Relaxed crystal structures

Y2MgO4 (P4/mmm), relaxed in r2SCAN:
{"group": "P4/mmm", "cell": {"a": 3.264, "c": 8.959}, "sites": [["Y", "2g", 0, 0, 0.2751], ["Mg", "1c", 0.5, 0.5, 0], ["O", "1a", 0, 0, 0], ["O", "1b", 0, 0, 0.5], ["O", "2h", 0.5, 0.5, 0.2276]]}

Y2MgO4 (Cmc21), relaxed in r2SCAN:
{"group": "Cmc2_1", "cell": {"a": 3.186, "b": 10.393, "c": 10.519}, "sites": [["Y", "4a", 0, 0.3851, 0.255], ["Y", "4a", 0, 0.1364, 0.0596], ["Mg", "4a", 0, 0.1262, 0.4186], ["O", "4a", 0, 0.0347, 0.2456], ["O", "4a", 0, 0.4905, 0.4743], ["O", "4a", 0, 0.2117, 0.6054], ["O", "4a", 0, 0.2358, 0.8703]]}

Y2MgO4 (P-3m1), relaxed in r2SCAN:
{"group": "P-3m1", "cell": {"a": 3.621, "c": 79.649}, "sites": [["Mg", "2d", "1/3", "2/3", 0.0129], ["O", "2d", "2/3", "1/3", 0.0129], ["Mg", "2d", "2/3", "1/3", 0.0386], ["O", "2d", "1/3", "2/3", 0.0386], ["Mg", "2d", "1/3", "2/3", 0.0643], ["O", "2d", "2/3", "1/3", 0.0644], ["Mg", "2d", "2/3", "1/3", 0.0902], ["O", "2d", "1/3", "2/3", 0.09], ["Mg", "2d", "1/3", "2/3", 0.1155], ["O", "2d", "2/3", "1/3", 0.1162], ["O", "2d", "1/3", "2/3", 0.1405], ["Y", "2d", "2/3", "1/3", 0.1477], ["O", "2c", 0, 0, 0.1662], ["Y", "2d", "1/3", "2/3", 0.1847], ["O", "2d", "2/3", "1/3", 0.1925], ["O", "2d", "1/3", "2/3", 0.2141], ["Y", "2d", "2/3", "1/3", 0.2219], ["O", "2c", 0, 0, 0.2404], ["Y", "2d", "1/3", "2/3", 0.2588], ["O", "2d", "2/3", "1/3", 0.2667], ["O", "2d", "1/3", "2/3", 0.2883], ["Y", "2d", "2/3", "1/3", 0.2961], ["O", "2c", 0, 0, 0.3146], ["Y", "2d", "1/3", "2/3", 0.333], ["O", "2d", "2/3", "1/3", 0.3409], ["O", "2d", "1/3", "2/3", 0.3624], ["Y", "2d", "2/3", "1/3", 0.3703], ["O", "2c", 0, 0, 0.3887], ["Y", "2d", "1/3", "2/3", 0.4072], ["O", "2d", "2/3", "1/3", 0.415], ["O", "2d", "1/3", "2/3", 0.4366], ["Y", "2d", "2/3", "1/3", 0.4445], ["O", "2c", 0, 0, 0.4629], ["Y", "2d", "1/3", "2/3", 0.4814], ["O", "2d", "2/3", "1/3", 0.4892]]}

Y2MgO4 (P63/mmc), relaxed in r2SCAN:
{"group": "P6_3/mmc", "cell": {"a": 3.619, "c": 16.089}, "sites": [["O", "2a", 0, 0, 0], ["Y", "4f", "1/3", "2/3", 0.0914], ["O", "4f", "2/3", "1/3", 0.1269], ["Mg", "2d", "2/3", "1/3", 0.25], ["O", "2c", "1/3", "2/3", 0.25]]}

Y2MgO4 (Pnma), relaxed in r2SCAN:
{"group": "Pnma", "cell": {"a": 9.08, "b": 3.249, "c": 11.42}, "sites": [["Y", "4c", 0.746, 0.25, 0.6468], ["Mg", "4c", 0.4466, 0.25, 0.114], ["Y", "4c", 0.3867, 0.25, 0.6094], ["O", "4c", 0.2459, 0.25, 0.1986], ["O", "4c", 0.154, 0.25, 0.4846], ["O", "4c", 0.4795, 0.25, 0.7948], ["O", "4c", 0.4345, 0.25, 0.4128]]}

Y2MgO4 (P21/m), relaxed in r2SCAN:
{"group": "P2_1/m", "cell": {"a": 8.543, "b": 3.379, "c": 6.196, "beta": 101.63}, "sites": [["Y", "2e", 0.0919, 0.25, 0.3001], ["Y", "2e", 0.3172, 0.25, 0.8708], ["Mg", "2e", 0.5879, 0.25, 0.6556], ["O", "2e", 0.0663, 0.25, 0.6725], ["O", "2e", 0.7942, 0.25, 0.907], ["O", "2e", 0.5177, 0.25, 0.1769], ["O", "2e", 0.3412, 0.25, 0.4916]]}

Y2MgO4 (Pbam), relaxed in r2SCAN:
{"group": "Pbam", "cell": {"a": 5.653, "b": 9.176, "c": 3.323}, "sites": [["Mg", "2a", 0, 0, 0], ["Y", "4h", 0.0862, 0.3234, 0.5], ["O", "4h", 0.2499, 0.0471, 0.5], ["O", "4g", 0.3703, 0.2958, 0]]}

Y2MgO4 (P21/m), relaxed in r2SCAN:
{"group": "P2_1/m", "cell": {"a": 6.121, "b": 3.597, "c": 9.288, "beta": 104.08}, "sites": [["Y", "2e", 0.7673, 0.25, 0.0213], ["Y", "2e", 0.5308, 0.25, 0.3459], ["Mg", "2e", 0.0298, 0.75, 0.3487], ["O", "2e", 0.4441, 0.25, 0.1066], ["O", "2e", 0.9745, 0.75, 0.1231], ["O", "2e", 0.8893, 0.25, 0.3691], ["O", "2e", 0.3655, 0.75, 0.3933]]}

Y2MgO4 (C2/m), relaxed in r2SCAN:
{"group": "C2/m", "cell": {"a": 19.684, "b": 3.494, "c": 16.04, "beta": 87.36}, "sites": [["Y", "4i", 0.5436, 0, 0.0978], ["Y", "4i", 0.1281, 0, 0.2644], ["Y", "4i", 0.4502, 0, 0.2812], ["Y", "4i", 0.2265, 0, 0.0952], ["Y", "4i", 0.8852, 0, 0.1022], ["Y", "4i", 0.7846, 0, 0.284], ["Mg", "4i", 0.2216, 0, 0.4404], ["Mg", "4i", 0.892, 0, 0.4402], ["Mg", "4i", 0.5566, 0, 0.4322], ["O", "4i", 0.3366, 0, 0.1854], ["O", "4i", 0.9807, 0, 0.1769], ["O", "4i", 0.6974, 0, 0.1922], ["O", "4i", 0.8917, 0, 0.3173], ["O", "4i", 0.788, 0, 0.0436], ["O", "4i", 0.5619, 0, 0.296], ["O", "4i", 0.111, 0, 0.1114], ["O", "4i", 0.4378, 0, 0.0394], ["O", "4i", 0.2253, 0, 0.3201], ["O", "4i", 0.7827, 0, 0.4359], ["O", "4i", 0.4513, 0, 0.4325], ["O", "4i", 0.1118, 0, 0.4333]]}

Y2MgO4 (Pbca), relaxed in r2SCAN:
{"group": "Pbca", "cell": {"a": 5.506, "b": 5.609, "c": 11.583}, "sites": [["Mg", "4a", 0, 0, 0], ["Y", "8c", -0.03, 0.0583, 0.3452], ["O", "8c", 0.2029, 0.2981, 0.0257], ["O", "8c", 0.2474, 0.3178, 0.2722]]}

Y2O3 (P63cm), relaxed in r2SCAN:
{"group": "P6_3cm", "cell": {"a": 6.401, "c": 12.65}, "sites": [["Y", "2a", 0, 0, 0.274], ["Y", "4b", "1/3", "2/3", 0.2408], ["Y", "6c", 0.333, 0, 0.0058], ["O", "6c", 0.3039, 0, 0.1801], ["O", "6c", 0.6333, 0, 0.3333], ["O", "2a", 0, 0, 0.4689], ["O", "4b", "1/3", "2/3", 0.0362]]}

Y2MgO4 (Imm2), relaxed in r2SCAN:
{"group": "Imm2", "cell": {"a": 12.143, "b": 13.133, "c": 3.455}, "sites": [["Y", "4c", 0.2728, 0, 0], ["Y", "8e", 0.1332, 0.1951, 0.4937], ["Mg", "2a", 0, 0, 0.9129], ["Mg", "4d", 0, 0.3935, 0.996], ["O", "4c", 0.1361, 0, 0.5093], ["O", "4c", 0.3858, 0, 0.5001], ["O", "4d", 0, 0.1505, 0.9893], ["O", "4d", 0, 0.3202, 0.4951], ["O", "8e", 0.2452, 0.1677, 0.9952]]}
